Relaxed surfaces of AuPt3 (R3m)

Miller indices refer to the conventional cell with roughly a = 5.6 Å, c = 48.6 Å. A slab's termination, or an adsorbate's site, needn't be the most stable one. Unless it was free, the lattice is the bulk crystal's, which may come from another functional.

A (0001) slab with H added as an adsorbate (Au21HPt63), relaxed in r2SCAN with the first 48 atoms held:
85
Lattice="0 9.7211 0 -8.4187 4.8605 0 0 0 28.0375" pbc="T T F"
Au -4.209 2.43 5.849
Au -1.403 2.43 5.849
Au -5.612 4.86 5.849
Au 0 4.86 5.849
Au -7.016 7.291 5.849
Au -4.209 7.291 5.849
Au -1.403 7.291 5.849
Au -2.806 9.721 5.849
Au -7.015 12.151 5.849
Au 0 0 5.859
Au -2.806 4.861 5.859
Au -5.612 9.721 5.859
Pt -2.806 1.62 8.258
Pt 0 1.622 8.26
Pt -7.014 4.05 8.26
Pt -4.211 4.05 8.26
Pt -1.402 4.05 8.26
Pt -5.612 6.481 8.258
Pt -2.806 6.482 8.26
Pt 0 6.481 8.258
Pt -7.017 8.91 8.26
Pt -4.208 8.91 8.26
Pt -1.404 8.91 8.26
Pt -5.612 11.343 8.26
Pt -1.405 0.811 10.533
Pt -5.612 3.24 10.532
Pt -2.806 3.239 10.533
Pt 0 3.24 10.532
Pt -7.014 5.671 10.533
Pt -4.211 5.671 10.533
Pt -1.402 5.671 10.533
Pt -5.612 8.099 10.533
Pt -2.806 8.101 10.532
Pt 0 8.099 10.533
Pt -7.017 10.532 10.533
Pt -4.208 10.532 10.533
Pt 0 0 12.789
Pt -4.208 2.429 12.786
Pt -1.405 2.429 12.786
Pt -5.612 4.863 12.786
Pt -2.806 4.861 12.789
Pt 0 4.863 12.786
Pt -7.014 7.29 12.786
Pt -4.211 7.29 12.786
Pt -1.401 7.29 12.786
Pt -5.612 9.721 12.789
Pt -2.806 9.723 12.786
Pt -7.017 12.15 12.786
Pt -2.807 1.621 15.045
Pt 0 1.621 15.035
Pt -7.015 4.05 15.035
Pt -4.21 4.047 15.027
Pt -1.4 4.052 15.027
Pt -5.612 6.481 15.045
Pt -2.809 6.483 15.027
Pt 0 6.479 15.045
Pt -7.019 8.913 15.027
Pt -4.209 8.907 15.027
Pt -1.404 8.911 15.035
Pt -5.61 11.343 15.027
Pt -1.397 0.806 17.325
Pt -5.612 3.239 17.309
Pt -2.8 3.228 17.301
Pt -0.001 3.242 17.309
Pt -7.023 5.667 17.324
Pt -4.224 5.67 17.301
Pt -1.397 5.683 17.302
Pt -5.62 8.088 17.301
Pt -2.809 8.1 17.309
Pt -0.001 8.108 17.325
Pt -7.023 10.543 17.301
Pt -4.196 10.531 17.302
Pt -2.808 4.86 19.52
Pt -5.614 9.72 19.52
Pt -0.003 9.72 19.632
Au -0.001 4.857 19.746
Au -4.209 7.291 19.746
Au -4.213 12.152 19.746
Au -1.406 2.437 19.755
Au -5.607 4.858 19.754
Au -7.015 7.297 19.754
Au -1.41 7.284 19.756
Au -2.816 9.718 19.756
Au -7.011 12.145 19.755
H -8.416 4.862 21.184

A (0001) slab with S added as an adsorbate (Au21Pt63S), relaxed in r2SCAN with the first 48 atoms held:
85
Lattice="0 9.7211 0 -8.4187 4.8605 0 0 0 28.0375" pbc="T T F"
Au -4.209 2.43 5.849
Au -1.403 2.43 5.849
Au -5.612 4.86 5.849
Au 0 4.86 5.849
Au -7.016 7.291 5.849
Au -4.209 7.291 5.849
Au -1.403 7.291 5.849
Au -2.806 9.721 5.849
Au -7.015 12.151 5.849
Au 0 0 5.859
Au -2.806 4.861 5.859
Au -5.612 9.721 5.859
Pt -2.806 1.62 8.258
Pt 0 1.622 8.26
Pt -7.014 4.05 8.26
Pt -4.211 4.05 8.26
Pt -1.402 4.05 8.26
Pt -5.612 6.481 8.258
Pt -2.806 6.482 8.26
Pt 0 6.481 8.258
Pt -7.017 8.91 8.26
Pt -4.208 8.91 8.26
Pt -1.404 8.91 8.26
Pt -5.612 11.343 8.26
Pt -1.405 0.811 10.533
Pt -5.612 3.24 10.532
Pt -2.806 3.239 10.533
Pt 0 3.24 10.532
Pt -7.014 5.671 10.533
Pt -4.211 5.671 10.533
Pt -1.402 5.671 10.533
Pt -5.612 8.099 10.533
Pt -2.806 8.101 10.532
Pt 0 8.099 10.533
Pt -7.017 10.532 10.533
Pt -4.208 10.532 10.533
Pt 0 0 12.789
Pt -4.208 2.429 12.786
Pt -1.405 2.429 12.786
Pt -5.612 4.863 12.786
Pt -2.806 4.861 12.789
Pt 0 4.863 12.786
Pt -7.014 7.29 12.786
Pt -4.211 7.29 12.786
Pt -1.401 7.29 12.786
Pt -5.612 9.721 12.789
Pt -2.806 9.723 12.786
Pt -7.017 12.15 12.786
Pt -2.793 1.613 15.042
Pt -7.006 4.045 15.024
Pt -4.2 4.043 15.028
Pt -1.389 4.047 15.022
Pt -8.411 6.479 15.031
Pt -2.808 6.469 15.032
Pt -7.006 8.919 15.032
Pt -4.199 8.901 15.022
Pt -1.397 8.905 15.031
Pt -5.601 11.337 15.028
Pt -5.607 6.471 15.058
Pt -8.408 11.341 15.058
Pt -1.363 0.787 17.337
Pt -5.589 3.227 17.301
Pt -2.768 3.208 17.287
Pt -6.997 5.646 17.321
Pt -4.209 5.645 17.338
Pt -1.369 5.663 17.292
Pt -8.391 8.091 17.292
Pt -5.589 8.075 17.292
Pt -2.784 8.082 17.292
Pt -6.993 10.543 17.338
Pt -4.162 10.514 17.287
Pt -8.388 12.958 17.321
Pt -2.708 4.836 19.514
Pt -5.542 9.649 19.514
Pt -0.046 0.027 19.594
Au -4.148 2.395 19.691
Au -6.963 7.275 19.709
Au -1.363 7.253 19.709
Au -1.379 2.427 19.77
Au -5.435 4.88 19.782
Au -4.122 7.296 19.752
Au -8.38 9.643 19.752
Au -2.791 9.702 19.77
Au -6.944 11.988 19.782
S -7.155 4.131 21.263
